Relaxed structures from a DFT study of interstitial H in amorphous Ga-Zn oxide (Ga:Zn = 1:2)

They can include metastable forms and reference structures, such as a clean host or a free molecule. Learned potentials proposed many of the starting structures, and made any amorphous part.

A periodic cell (Ga24HO84Zn48, charge +1), relaxed in r2SCAN:
157
Lattice="12.448 0 0 0 12.448 0 0 0 12.448" pbc="T T T"
Zn 6.017 10.61 0.034
O 6.491 0.09 0.133
Zn 9.015 2.87 0.124
Zn 12.365 10.489 0.126
Zn 6.613 4.471 0.246
O 11.495 12.203 0.249
Ga 8.35 12.328 0.215
Ga 11.818 4.488 0.41
O 10.678 5.935 0.4
Zn 9.289 9.084 0.371
Ga 2.587 1.627 0.744
Zn 11.723 7.511 0.748
O 2.768 12.267 0.771
Zn 12.076 1.467 0.988
O 7.249 2.809 1.028
O 10.837 3.036 1.008
O 2.776 7.495 0.967
Zn 7.114 7.665 0.961
O 5.725 9.075 1.103
O 4.111 2.512 1.249
Zn 5.731 1.444 1.304
O 6.131 6.004 1.364
Zn 4.561 7.125 1.429
O 0.743 4.905 1.552
Zn 2.165 10.691 1.818
O 9.032 12.093 1.859
H 9.198 5.957 2.012
O 8.649 8.295 2.022
O 1.256 1.95 2.204
O 0.288 10.517 2.154
Zn 1.663 6.59 2.292
Zn 10.841 11.535 2.252
O 8.864 5.183 2.485
O 12.308 7.643 2.569
Ga 5.155 9.571 2.808
Zn 10.26 3.917 2.863
O 3.653 10.585 2.923
Zn 7.449 2.626 3.001
Ga 1.159 3.756 3.004
O 6.458 0.927 3.099
Zn 4.334 3.248 3.066
Zn 6.99 5.46 3.071
O 2.843 4.496 3.228
Zn 7.718 11.893 3.223
O 11.513 0.646 3.338
O 4.719 7.822 3.301
Ga 12.174 9.303 3.433
O 9.24 2.475 3.489
O 10.471 9.994 3.561
O 6.511 10.482 3.586
Ga 0.81 1.008 3.793
O 6.097 3.861 3.777
Ga 8.776 8.343 3.823
O 11.882 4.406 3.89
Zn 11.78 6.338 4.08
Zn 3.543 12.069 4.09
O 3.943 1.647 4.225
O 1.559 6.673 4.333
O 7.318 6.942 4.333
Ga 10.111 1.228 4.41
O 10.123 7.231 4.598
O 1.641 12.099 4.592
O 1.163 2.617 4.667
Zn 5.689 0.964 4.879
Zn 3.006 5.496 4.854
Ga 5.582 7.402 4.878
O 8.987 12.314 4.925
O 0.433 9.341 5.17
O 8.298 9.351 5.296
Zn 9.824 10.602 5.299
Zn 6.455 10.389 5.505
Zn 2.912 2.441 5.599
Zn 12.107 3.441 5.591
O 4.731 5.951 5.607
Zn 8.688 6.126 5.578
Zn 6.621 3.675 5.697
O 4.702 11.817 5.683
O 8.408 4.304 5.779
Ga 1.14 7.729 5.793
O 10.809 2.022 5.929
O 5.399 8.834 5.944
Zn 0.867 11.147 6.085
O 6.809 1.69 6.257
Zn 10.722 7.96 6.421
O 2.88 4.259 6.515
O 12.184 6.689 6.45
Zn 8.233 0.427 6.691
Zn 3.879 9.324 6.934
Zn 9.412 3.27 6.978
O 2.437 7.967 7.047
O 10.336 9.796 7.022
O 7.321 11.178 7.114
Ga 3.599 12.266 7.09
Ga 4.432 5.113 7.238
O 9.027 7.258 7.18
O 2.453 10.788 7.249
O 2.687 1.401 7.275
Zn 8.295 9.148 7.302
O 5.701 3.87 7.441
O 12.003 12.106 7.354
O 0.007 3.198 7.503
Ga 11.421 1.449 7.77
Zn 1.901 3.267 7.852
Zn 12.034 5.248 7.898
O 9.431 1.468 7.977
Zn 5.873 2.036 7.981
O 10.221 4.684 8.051
Ga 11.226 10.718 8.345
O 4.881 0.352 8.411
O 4.892 9.949 8.483
Ga 6.072 11.311 8.473
Ga 9.25 6.123 8.598
Ga 2.461 7.095 8.649
O 4.03 6.151 8.673
O 1.056 5.95 8.988
Zn 1.748 10.257 9.071
O 7.89 9.157 9.212
O 12.385 9.538 9.17
O 7.604 5.904 9.335
Zn 3.041 1.071 9.464
Zn 8.489 1.23 9.639
O 11.777 1.489 9.674
O 6.857 2.262 9.684
O 2.173 2.887 9.681
O 10.104 11.341 9.698
O 7.202 11.983 9.807
Zn 7.071 4.175 9.947
O 10.324 6.767 10.017
O 2.636 8.429 10.002
O 2.13 11.886 10.022
Ga 8.453 10.606 10.12
Zn 7.173 7.615 10.194
Zn 4.609 9.131 10.168
Zn 11.618 8.187 10.349
Ga 0.573 2.547 10.51
Zn 4.571 6.023 10.618
Zn 5.857 0.908 10.827
Ga 1.216 5.535 10.795
Zn 10.92 0.256 10.918
O 5.431 7.658 11.005
O 4.04 1.486 11.125
O 12.375 4.241 11.093
O 5.496 4.389 11.114
Zn 3.784 3.419 11.175
O 4.594 10.767 11.234
O 2.902 5.194 11.319
O 9.15 1.119 11.52
Ga 9.39 6.067 11.508
O 8.476 4.466 11.567
O 0.592 7.174 11.562
Ga 2.956 11.462 11.585
Ga 2.132 8.203 11.843
O 8.319 7.537 11.868
O 8.257 10.547 11.972
O 1.089 1.908 12.127
O 11.117 9.055 12.159
O 1.807 9.985 12.244

A periodic cell (Ga24HO84Zn48, charge +1), relaxed in HSE06:
157
Lattice="12.448 0 0 0 12.448 0 0 0 12.448" pbc="T T T"
Zn 6.013 10.608 0.02
O 6.491 0.091 0.122
Zn 9.014 2.873 0.119
Zn 12.365 10.484 0.147
O 11.507 12.208 0.246
Ga 8.345 12.324 0.204
Zn 6.602 4.474 0.252
Ga 11.823 4.489 0.407
O 10.675 5.926 0.403
Zn 9.277 9.088 0.372
Ga 2.596 1.62 0.738
Zn 11.713 7.502 0.76
O 2.752 12.263 0.753
Zn 12.09 1.472 0.972
O 7.249 2.812 1.027
O 10.842 3.039 1
O 2.776 7.483 0.961
Zn 7.116 7.666 0.968
O 5.73 9.082 1.111
Zn 5.741 1.434 1.311
O 4.113 2.488 1.265
O 6.13 6.01 1.371
Zn 4.565 7.151 1.442
O 0.74 4.902 1.553
Zn 2.179 10.689 1.814
O 9.027 12.08 1.841
H 9.205 5.927 1.99
O 8.638 8.307 2.035
O 1.255 1.944 2.199
O 0.307 10.511 2.156
Zn 1.657 6.589 2.291
Zn 10.841 11.548 2.262
O 8.869 5.178 2.492
O 12.308 7.643 2.578
Ga 5.168 9.585 2.813
Zn 10.264 3.905 2.86
O 3.672 10.602 2.91
Zn 7.457 2.62 2.997
Ga 1.157 3.749 2.996
O 6.466 0.926 3.104
Zn 4.334 3.237 3.072
Zn 6.991 5.454 3.071
O 2.837 4.477 3.233
Zn 7.726 11.895 3.22
O 4.729 7.843 3.306
O 11.511 0.646 3.352
Ga 12.181 9.307 3.43
O 9.246 2.471 3.498
O 10.495 10.013 3.556
O 6.516 10.489 3.598
Ga 0.808 1.004 3.781
O 6.106 3.854 3.777
Ga 8.749 8.305 3.831
O 11.887 4.402 3.885
Zn 11.783 6.336 4.092
Zn 3.539 12.06 4.107
O 3.95 1.642 4.235
O 1.571 6.685 4.332
O 7.305 6.931 4.346
Ga 10.113 1.227 4.42
O 10.112 7.222 4.596
O 1.637 12.103 4.586
O 1.16 2.605 4.654
Zn 5.689 0.959 4.882
Zn 2.991 5.481 4.853
Ga 5.569 7.4 4.882
O 8.994 12.314 4.929
O 0.437 9.34 5.165
O 8.301 9.332 5.295
Zn 9.816 10.59 5.28
Zn 6.459 10.37 5.512
Zn 2.902 2.429 5.593
Zn 12.11 3.415 5.579
O 4.712 5.957 5.603
Zn 8.681 6.128 5.598
Zn 6.631 3.669 5.7
O 4.696 11.817 5.694
O 8.409 4.308 5.806
Ga 1.147 7.737 5.786
O 10.803 2.02 5.938
O 5.396 8.826 5.948
Zn 0.873 11.152 6.082
O 6.809 1.685 6.26
O 12.188 6.694 6.428
Zn 10.72 7.962 6.407
O 2.87 4.251 6.512
Zn 8.235 0.428 6.686
Zn 3.879 9.324 6.94
Zn 9.426 3.28 6.995
O 10.339 9.8 7.014
O 2.424 7.979 7.054
O 7.323 11.179 7.113
Ga 3.602 12.266 7.101
Ga 4.417 5.109 7.223
O 9.044 7.256 7.192
O 2.689 1.395 7.271
Zn 8.311 9.145 7.308
O 2.451 10.797 7.252
O 5.678 3.867 7.423
O 12 12.109 7.361
O 0.002 3.195 7.496
Ga 11.418 1.448 7.777
Zn 1.895 3.237 7.843
Zn 12.045 5.254 7.883
O 9.437 1.469 7.983
Zn 5.879 2.044 7.979
O 10.234 4.695 8.062
Ga 11.215 10.722 8.339
O 4.88 0.356 8.413
O 4.894 9.963 8.477
Ga 6.072 11.32 8.462
Ga 9.264 6.127 8.61
Ga 2.456 7.097 8.647
O 4.016 6.149 8.653
O 1.046 5.968 8.988
Zn 1.727 10.27 9.064
O 7.898 9.164 9.213
O 12.369 9.549 9.174
O 7.621 5.905 9.337
Zn 3.041 1.068 9.484
Zn 8.486 1.231 9.64
O 11.782 1.495 9.679
O 6.863 2.27 9.679
O 2.168 2.884 9.675
O 10.099 11.342 9.695
O 7.2 11.984 9.797
Zn 7.077 4.184 9.967
O 10.319 6.775 10.032
O 2.634 8.416 10.009
O 2.132 11.883 10.027
Ga 8.449 10.615 10.113
Zn 7.185 7.616 10.194
Zn 4.598 9.133 10.154
Zn 11.615 8.197 10.368
Ga 0.575 2.555 10.511
Zn 4.574 6.032 10.592
Zn 5.856 0.926 10.824
Ga 1.208 5.546 10.787
Zn 10.918 0.254 10.916
O 5.437 7.665 10.978
O 4.045 1.512 11.127
O 12.384 4.245 11.095
O 5.495 4.403 11.114
Zn 3.778 3.442 11.152
O 4.579 10.751 11.241
O 2.896 5.214 11.292
O 9.149 1.115 11.52
Ga 9.389 6.07 11.514
O 8.478 4.472 11.571
O 0.589 7.174 11.567
Ga 2.943 11.436 11.585
Ga 2.129 8.193 11.845
O 8.32 7.534 11.879
O 8.252 10.55 11.96
O 1.104 1.933 12.127
O 11.113 9.052 12.183
O 1.804 9.971 12.242

A periodic cell (Ga24HO84Zn48, charge +1), relaxed in r2SCAN:
157
Lattice="12.448 0 0 0 12.448 0 0 0 12.448" pbc="T T T"
O 6.511 0.092 0.048
Zn 8.961 2.807 0.006
Zn 12.316 10.451 0.072
Zn 6.685 4.511 0.153
Zn 9.374 9.083 0.226
O 11.416 12.139 0.194
Ga 8.372 12.303 0.166
Ga 11.648 4.33 0.368
O 10.647 5.89 0.377
Zn 4.835 7.35 0.47
O 10.766 2.788 0.62
O 2.937 12.358 0.705
Zn 11.874 7.343 0.838
O 2.991 7.676 0.806
Zn 12.041 1.393 0.924
Ga 2.467 1.655 0.906
O 7.199 2.787 0.881
O 5.871 9.049 1.016
O 4.064 2.57 1.079
Zn 7.334 7.627 1.144
Zn 5.695 1.438 1.211
O 6.175 6.073 1.172
O 0.601 4.706 1.41
Zn 2.219 10.706 1.503
H 9.252 5.67 1.847
O 9.027 12.069 1.82
O 8.807 8.453 1.958
O 0.324 10.65 2.107
O 1.155 1.92 2.224
Zn 10.851 11.555 2.216
O 8.742 5.121 2.461
O 12.409 7.754 2.618
Zn 2.701 7.399 2.658
Ga 5.132 9.544 2.668
Zn 7.518 2.627 2.823
O 3.589 10.521 2.784
O 6.455 0.954 2.984
Zn 4.29 3.269 3.015
Ga 1.023 3.853 2.978
Zn 6.838 5.515 2.951
O 2.764 4.434 3.246
O 4.595 7.835 3.2
Zn 7.686 11.899 3.165
O 11.51 0.564 3.406
O 9.293 2.506 3.406
Ga 12.31 9.429 3.396
O 6.472 10.472 3.464
O 6.115 3.834 3.645
O 10.536 10.005 3.601
Ga 9.104 8.593 3.718
Ga 0.771 1.043 3.848
Zn 9.87 4.286 3.79
O 11.833 4.557 4.032
Zn 3.53 12.02 3.963
Zn 11.916 6.501 4.07
O 3.896 1.679 4.158
O 7.148 6.922 4.243
O 1.941 6.967 4.32
Ga 10.125 1.272 4.381
O 10.079 7.223 4.507
O 1.714 12.209 4.646
O 1.076 2.684 4.674
Zn 5.659 1.024 4.757
Ga 5.462 7.412 4.793
Zn 2.936 5.417 4.862
O 8.999 12.332 4.859
O 0.574 9.516 5.116
O 8.334 9.383 5.208
Zn 9.863 10.679 5.348
Zn 8.531 6.317 5.448
Zn 6.45 10.349 5.385
Zn 6.753 3.704 5.525
O 8.628 4.379 5.508
O 4.693 5.935 5.542
O 4.757 11.811 5.511
Zn 2.821 2.424 5.6
Zn 12.164 3.606 5.733
Ga 1.247 7.904 5.744
O 10.851 2.099 5.894
O 5.353 8.841 5.875
O 6.88 1.731 6.091
O 12.276 6.817 6.113
Zn 0.949 11.226 6.112
Zn 10.754 7.902 6.363
O 2.871 4.25 6.529
Zn 8.206 0.391 6.603
Zn 9.415 3.253 6.882
Ga 3.676 12.233 6.941
Zn 3.903 9.279 6.983
O 10.367 9.751 6.994
O 7.347 11.117 7.027
O 9.028 7.243 7.118
O 2.427 7.984 7.123
O 2.733 1.329 7.186
Ga 4.486 5.086 7.154
Zn 8.313 9.162 7.237
O 5.834 3.907 7.281
O 2.537 10.775 7.252
O 12.012 12.094 7.327
Ga 11.428 1.434 7.736
O 12.362 3.26 7.656
Zn 5.931 2.042 7.821
O 9.445 1.405 7.865
Zn 1.769 3.848 8.033
O 4.997 0.32 8.219
O 9.903 4.507 8.255
Ga 11.273 10.671 8.312
Ga 6.104 11.259 8.392
Ga 9.12 6.133 8.55
O 5.003 9.838 8.492
O 3.967 6.051 8.616
Ga 2.388 7.022 8.652
Zn 11.655 4.777 8.955
O 1.108 5.713 9.047
Zn 2.999 1.185 9.148
Zn 1.781 10.308 9.13
O 7.941 9.096 9.18
O 12.432 9.504 9.156
O 7.475 5.968 9.293
Zn 8.539 1.189 9.521
O 6.923 2.256 9.522
O 11.765 1.449 9.648
O 2.169 2.901 9.642
O 10.135 11.291 9.646
O 7.236 11.943 9.713
Zn 7.129 4.155 9.86
O 10.409 6.613 9.917
O 2.216 11.989 9.925
O 2.605 8.378 9.969
Ga 8.481 10.579 10.05
Zn 7.117 7.648 10.227
Zn 4.504 9.121 10.168
Zn 11.671 8.125 10.345
Ga 0.613 2.442 10.484
Zn 4.565 5.811 10.459
Zn 6.015 0.91 10.687
Zn 10.893 0.234 10.875
O 4.131 1.291 10.906
O 12.322 4.201 10.935
O 5.54 4.256 11.041
Ga 1.322 5.419 10.952
O 5.304 7.545 10.974
O 4.602 10.712 11.244
O 9.097 1.048 11.397
Zn 3.891 3.244 11.414
O 2.994 5.036 11.422
Ga 3.306 11.988 11.385
O 8.483 4.468 11.462
Ga 9.406 6.064 11.464
O 0.64 7.074 11.558
O 8.334 7.525 11.825
Ga 2.056 8.283 11.801
O 8.278 10.528 11.902
O 1.112 1.844 12.106
O 11.197 8.897 12.142
O 1.704 10.028 12.137
Zn 6.105 10.603 12.394

A periodic cell (Ga24HO84Zn48, charge +1), relaxed in HSE06:
157
Lattice="12.448 0 0 0 12.448 0 0 0 12.448" pbc="T T T"
O 6.514 0.095 0.036
Zn 12.318 10.441 0.083
Zn 6.693 4.523 0.157
Zn 9.366 9.08 0.222
O 11.429 12.138 0.193
Ga 8.369 12.296 0.156
Ga 11.651 4.329 0.36
O 10.646 5.88 0.376
Zn 4.846 7.362 0.462
O 10.771 2.79 0.599
O 2.929 12.359 0.688
Zn 11.868 7.338 0.842
O 2.998 7.661 0.8
Zn 12.046 1.399 0.908
Ga 2.465 1.649 0.907
O 7.205 2.795 0.884
O 5.871 9.06 1.022
O 4.06 2.561 1.077
Zn 5.71 1.442 1.209
O 6.181 6.082 1.181
Zn 7.334 7.638 1.152
O 0.595 4.687 1.41
Zn 2.223 10.707 1.489
H 9.26 5.646 1.842
O 9.024 12.051 1.804
O 8.802 8.471 1.964
O 0.328 10.646 2.11
O 1.154 1.91 2.22
Zn 10.853 11.562 2.22
O 8.745 5.134 2.476
O 12.391 7.757 2.624
Zn 2.729 7.392 2.66
Ga 5.136 9.552 2.673
Zn 7.521 2.627 2.825
O 3.596 10.527 2.77
O 6.459 0.957 2.983
Zn 4.282 3.264 3.021
Ga 1.018 3.848 2.978
Zn 6.835 5.51 2.958
O 4.603 7.85 3.21
Zn 7.687 11.902 3.154
O 2.753 4.426 3.253
O 11.507 0.562 3.415
O 9.296 2.504 3.411
Ga 12.316 9.43 3.395
O 6.467 10.483 3.469
O 6.114 3.828 3.648
O 10.547 10.005 3.605
Ga 9.134 8.598 3.713
Ga 0.768 1.038 3.838
Zn 9.865 4.283 3.8
O 11.836 4.555 4.032
Zn 3.524 12.003 3.978
Zn 11.918 6.5 4.08
O 3.895 1.679 4.162
O 7.124 6.894 4.268
O 1.943 6.978 4.317
Ga 10.126 1.275 4.385
O 10.077 7.221 4.509
O 1.709 12.216 4.645
O 1.07 2.673 4.661
Zn 5.654 1.024 4.752
Ga 5.451 7.409 4.804
Zn 2.914 5.416 4.865
O 9.006 12.337 4.861
O 0.585 9.522 5.109
O 8.344 9.37 5.2
Zn 9.856 10.677 5.344
Zn 6.458 10.329 5.383
Zn 6.758 3.706 5.527
O 8.631 4.382 5.519
O 4.661 5.947 5.549
Zn 8.528 6.325 5.454
O 4.754 11.814 5.516
Zn 2.81 2.411 5.6
Zn 12.165 3.584 5.725
Ga 1.255 7.915 5.738
O 10.844 2.097 5.899
O 5.349 8.838 5.877
O 6.876 1.732 6.09
O 12.284 6.838 6.107
Zn 0.961 11.231 6.114
Zn 10.751 7.905 6.358
O 2.856 4.244 6.527
Zn 8.202 0.395 6.594
Zn 9.421 3.259 6.892
Zn 3.906 9.276 6.994
O 10.369 9.758 6.994
O 7.354 11.112 7.022
Ga 3.689 12.231 6.951
Ga 4.468 5.08 7.144
O 9.039 7.241 7.127
O 2.419 7.992 7.128
O 2.752 1.323 7.188
Zn 8.326 9.159 7.24
O 5.813 3.907 7.266
O 2.542 10.783 7.258
O 12.012 12.096 7.335
Ga 11.422 1.43 7.744
O 12.351 3.253 7.655
Zn 5.936 2.049 7.817
O 9.447 1.403 7.866
Zn 1.756 3.857 8.034
O 5.01 0.314 8.218
O 9.902 4.513 8.265
Ga 11.269 10.675 8.311
Ga 6.112 11.256 8.38
O 5.011 9.842 8.493
O 3.952 6.042 8.606
Ga 9.127 6.137 8.557
Ga 2.386 7.024 8.648
Zn 11.653 4.756 8.962
O 1.106 5.72 9.044
Zn 2.983 1.191 9.15
Zn 1.769 10.32 9.131
O 7.94 9.102 9.182
O 12.423 9.514 9.16
O 7.484 5.969 9.291
Zn 8.535 1.189 9.519
O 6.927 2.262 9.517
O 2.151 2.9 9.633
O 10.133 11.287 9.645
O 11.765 1.449 9.653
O 7.24 11.941 9.701
Zn 7.132 4.16 9.875
O 10.4 6.621 9.926
O 2.218 11.992 9.932
O 2.605 8.364 9.974
Ga 8.481 10.582 10.044
Zn 7.122 7.644 10.227
Zn 4.496 9.125 10.165
Zn 4.561 5.814 10.445
Zn 11.673 8.127 10.355
Ga 0.61 2.442 10.486
Zn 6.013 0.906 10.668
Zn 10.89 0.229 10.876
O 4.134 1.298 10.9
O 12.326 4.202 10.931
Ga 1.322 5.42 10.94
O 5.545 4.272 11.049
O 5.304 7.548 10.966
O 4.599 10.714 11.243
O 9.096 1.042 11.396
Zn 3.908 3.256 11.441
O 2.99 5.037 11.405
Ga 3.321 12.003 11.376
O 8.486 4.476 11.465
Ga 9.408 6.069 11.468
O 0.643 7.066 11.56
O 8.332 7.52 11.832
Ga 2.058 8.268 11.804
O 8.276 10.528 11.89
O 1.12 1.861 12.106
O 11.193 8.893 12.15
O 1.697 10.003 12.143
Zn 8.962 2.807 12.445
Zn 6.102 10.606 12.385

A periodic cell (Ga24HO84Zn48, charge -1), relaxed in r2SCAN:
157
Lattice="12.448 0 0 0 12.448 0 0 0 12.448" pbc="T T T"
Zn 6.061 10.527 0.02
O 6.449 0.031 0.059
Zn 12.287 10.443 0.098
Zn 8.934 2.713 0.15
Zn 6.539 4.407 0.186
Ga 8.306 12.239 0.211
Ga 11.756 4.348 0.33
Zn 9.367 8.988 0.294
O 11.391 12.129 0.293
Ga 9.02 5.786 0.367
O 10.832 5.933 0.378
Zn 4.738 7.275 0.499
O 10.8 2.836 0.622
O 3.02 12.405 0.656
Zn 12.006 7.386 0.77
Zn 12.035 1.413 0.926
Ga 2.44 1.677 0.872
O 7.078 2.674 0.907
O 2.917 7.699 0.855
O 4.036 2.583 1.101
O 5.718 9.02 1.141
Zn 5.591 1.336 1.239
O 6.05 6.031 1.213
O 0.749 4.676 1.355
Zn 2.229 10.789 1.443
Zn 7.18 7.695 1.53
O 8.966 12.034 1.871
O 8.652 5.305 2.137
O 8.724 8.667 2.069
O 0.358 10.752 2.123
O 1.158 1.892 2.231
Zn 10.82 11.596 2.265
O 0.156 7.873 2.534
Zn 2.437 7.371 2.703
Zn 7.376 2.523 2.845
Ga 4.955 9.559 2.764
O 3.498 10.64 2.824
Zn 6.828 5.358 2.913
O 6.35 0.847 3.026
Ga 1.019 3.851 2.951
O 9.218 2.534 3.136
Zn 4.24 3.248 3.064
Zn 7.615 11.807 3.197
O 2.748 4.443 3.28
O 11.43 0.652 3.409
O 4.283 7.917 3.367
Ga 12.444 9.525 3.417
Zn 9.75 4.375 3.456
O 6.388 10.394 3.511
O 6.065 3.759 3.691
Ga 9.283 8.683 3.744
O 10.667 10.062 3.705
O 11.749 4.596 3.804
Ga 0.693 1.07 3.874
Zn 11.975 6.513 3.88
O 7.018 6.922 4.067
Zn 3.464 12.096 4.051
O 3.864 1.685 4.244
Ga 9.973 1.384 4.288
O 1.6 6.791 4.409
O 10.202 7.235 4.484
O 1.001 2.729 4.669
O 1.63 12.253 4.703
Zn 5.639 1.005 4.84
Ga 5.372 7.367 4.776
O 8.981 12.331 4.809
Zn 2.82 5.376 4.935
O 0.734 9.516 5.105
O 8.406 9.347 5.212
O 8.633 4.478 5.266
Zn 8.418 6.39 5.311
Zn 6.512 10.269 5.409
Zn 6.85 3.674 5.547
O 4.609 5.89 5.511
Zn 9.849 10.72 5.47
O 4.76 11.765 5.541
Zn 11.984 3.668 5.571
Zn 2.733 2.425 5.668
O 10.552 2.307 5.758
Ga 1.219 7.91 5.857
O 5.481 8.731 5.949
O 6.948 1.689 6.101
Zn 1.019 11.199 6.188
Zn 10.543 7.894 6.408
Zn 8.285 0.361 6.617
O 2.816 4.238 6.592
O 12.224 7.088 6.561
Zn 9.536 3.504 6.841
Zn 4.002 9.291 6.97
O 7.4 11.04 7.033
Ga 3.783 12.198 7.043
Ga 4.469 5.036 7.138
O 8.811 7.143 7.062
O 2.579 7.937 7.057
O 10.222 9.708 7.112
O 2.847 1.289 7.197
O 5.806 3.848 7.204
H 0.206 1.894 7.263
O 12.081 4.262 7.348
O 2.624 10.743 7.293
Zn 8.22 9.072 7.353
O 12.054 11.772 7.423
O 9.61 0.947 7.926
Ga 11.484 1.095 7.865
Zn 6.03 2.051 7.862
Zn 1.436 3.99 7.955
Zn 11.92 5.969 8.154
O 5.129 0.304 8.251
O 9.069 4.26 8.444
Ga 11.268 10.444 8.433
Ga 6.206 11.246 8.428
O 5.081 9.844 8.497
O 4.178 6.13 8.572
Ga 9.004 6.102 8.62
Ga 2.622 7.107 8.673
O 1.311 5.885 9.048
Zn 2.872 1.288 9.138
O 0.093 9.393 9.214
Zn 1.815 10.31 9.161
O 10.617 6.829 9.261
O 7.948 9.013 9.335
Zn 8.636 1.145 9.527
O 1.943 2.943 9.47
O 7.393 6.05 9.469
O 7.03 2.196 9.553
O 11.697 1.395 9.767
O 7.321 11.892 9.762
Zn 7.463 4.118 9.877
O 10.237 11.077 9.856
O 2.255 12.017 9.895
O 2.731 8.461 9.979
Zn 4.651 9.111 10.177
Ga 8.515 10.51 10.15
Zn 4.816 5.786 10.371
Zn 11.64 8.035 10.367
Ga 0.5 2.517 10.498
Zn 7.26 7.585 10.557
Zn 6.05 0.927 10.689
O 4.136 1.361 10.842
Ga 1.403 5.425 10.896
Zn 10.864 0.168 10.966
O 5.637 4.167 10.955
O 12.435 4.246 11.022
O 5.331 7.55 11.071
O 3.108 5.06 11.325
O 4.617 10.716 11.25
Ga 3.371 12.047 11.327
Zn 3.961 3.286 11.429
O 9.071 0.989 11.478
O 0.71 7.096 11.525
O 8.427 4.415 11.738
Ga 2.096 8.325 11.78
O 8.217 10.444 11.994
O 1.104 1.801 12.066
O 11.179 8.893 12.141
O 1.676 10.056 12.13
O 8.286 7.393 12.224

A periodic cell (Ga24HO84Zn48, charge -1), relaxed in HSE06:
157
Lattice="12.448 0 0 0 12.448 0 0 0 12.448" pbc="T T T"
Zn 6.055 10.533 0.012
O 6.451 0.035 0.051
Zn 8.939 2.715 0.135
Zn 12.289 10.434 0.108
Zn 6.549 4.413 0.182
Ga 8.301 12.235 0.204
Ga 11.759 4.347 0.334
Zn 9.357 8.987 0.289
O 11.403 12.128 0.294
Ga 9.026 5.785 0.379
O 10.834 5.925 0.4
Zn 4.747 7.284 0.497
O 10.803 2.837 0.617
O 3.004 12.408 0.642
Zn 12.002 7.386 0.77
O 2.92 7.687 0.848
Zn 12.044 1.419 0.903
Ga 2.435 1.675 0.872
O 7.086 2.677 0.905
O 4.029 2.574 1.097
O 5.723 9.03 1.145
Zn 5.603 1.342 1.235
O 6.055 6.035 1.216
O 0.747 4.654 1.364
Zn 2.229 10.793 1.439
Zn 7.182 7.702 1.517
O 8.964 12.02 1.856
O 8.652 5.298 2.14
O 8.736 8.647 2.068
O 0.359 10.744 2.127
O 1.152 1.877 2.228
Zn 10.822 11.608 2.268
O 0.155 7.871 2.539
Zn 2.446 7.376 2.702
Zn 7.385 2.526 2.837
Ga 4.963 9.566 2.768
O 3.514 10.649 2.808
Zn 6.828 5.365 2.915
O 6.354 0.853 3.023
Ga 1.013 3.841 2.958
Zn 4.234 3.242 3.065
O 9.222 2.529 3.159
Zn 7.618 11.818 3.19
O 2.738 4.428 3.292
O 11.427 0.637 3.439
O 4.289 7.928 3.365
Ga 12.441 9.521 3.415
Zn 9.75 4.37 3.463
O 6.393 10.401 3.513
O 6.066 3.757 3.681
Ga 9.296 8.673 3.736
O 10.669 10.053 3.7
O 11.755 4.593 3.811
Ga 0.693 1.06 3.866
Zn 11.984 6.508 3.889
O 7.006 6.91 4.087
Zn 3.462 12.084 4.062
O 3.865 1.683 4.246
Ga 9.976 1.381 4.306
O 1.607 6.802 4.413
O 10.205 7.231 4.482
O 0.998 2.713 4.66
O 1.63 12.254 4.701
Zn 5.637 0.999 4.835
Ga 5.362 7.365 4.776
O 8.982 12.331 4.815
Zn 2.812 5.373 4.935
O 0.735 9.518 5.099
O 8.419 9.325 5.206
O 8.621 4.485 5.273
Zn 8.415 6.399 5.323
Zn 6.531 10.238 5.406
Zn 6.835 3.675 5.537
O 4.593 5.899 5.515
Zn 9.843 10.711 5.457
O 4.754 11.77 5.546
Zn 11.987 3.642 5.574
Zn 2.729 2.412 5.667
O 10.541 2.307 5.773
Ga 1.224 7.92 5.855
O 5.466 8.731 5.94
O 6.944 1.692 6.098
Zn 1.024 11.203 6.189
Zn 10.542 7.901 6.398
Zn 8.278 0.36 6.614
O 2.817 4.232 6.588
O 12.228 7.111 6.557
Zn 9.522 3.526 6.832
Zn 4.002 9.294 6.976
O 7.406 11.029 7.028
Ga 3.787 12.201 7.047
Ga 4.46 5.036 7.133
O 8.826 7.139 7.071
O 2.57 7.951 7.067
O 10.226 9.715 7.109
O 2.851 1.286 7.203
O 5.793 3.851 7.192
H 0.188 1.9 7.27
O 12.094 4.279 7.334
O 2.626 10.753 7.298
Zn 8.239 9.068 7.371
O 12.054 11.775 7.428
O 9.605 0.93 7.931
Ga 11.472 1.089 7.877
Zn 6.034 2.059 7.857
Zn 1.438 3.997 7.954
Zn 11.935 5.982 8.142
O 5.138 0.3 8.243
Ga 11.264 10.452 8.431
Ga 6.209 11.243 8.414
O 9.084 4.264 8.453
O 5.088 9.844 8.496
O 4.167 6.125 8.565
Ga 9.021 6.1 8.628
Ga 2.622 7.111 8.673
Zn 2.842 1.288 9.141
O 1.315 5.894 9.051
O 0.083 9.408 9.219
Zn 1.806 10.319 9.16
O 10.629 6.827 9.262
O 7.951 9.02 9.344
Zn 8.63 1.149 9.528
O 7.03 2.202 9.548
O 1.924 2.943 9.467
O 7.41 6.054 9.463
O 11.692 1.396 9.775
O 7.317 11.889 9.751
Zn 7.468 4.127 9.879
O 10.232 11.075 9.853
O 2.25 12.018 9.905
O 2.73 8.454 9.985
Ga 8.512 10.518 10.147
Zn 4.641 9.117 10.175
Zn 4.803 5.79 10.368
Zn 11.645 8.04 10.37
Ga 0.487 2.526 10.498
Zn 7.261 7.579 10.556
Zn 6.044 0.923 10.669
O 4.135 1.361 10.838
Ga 1.4 5.428 10.892
Zn 10.861 0.159 10.967
O 5.637 4.179 10.959
O 12.437 4.251 11.03
O 5.332 7.555 11.067
O 4.611 10.721 11.249
O 3.101 5.06 11.315
Ga 3.376 12.057 11.322
Zn 3.968 3.293 11.436
O 9.071 0.981 11.477
O 0.713 7.095 11.529
O 8.431 4.423 11.746
Ga 2.097 8.318 11.783
O 8.214 10.447 11.986
O 1.111 1.822 12.062
O 11.175 8.891 12.149
O 1.672 10.038 12.14
O 8.291 7.385 12.225
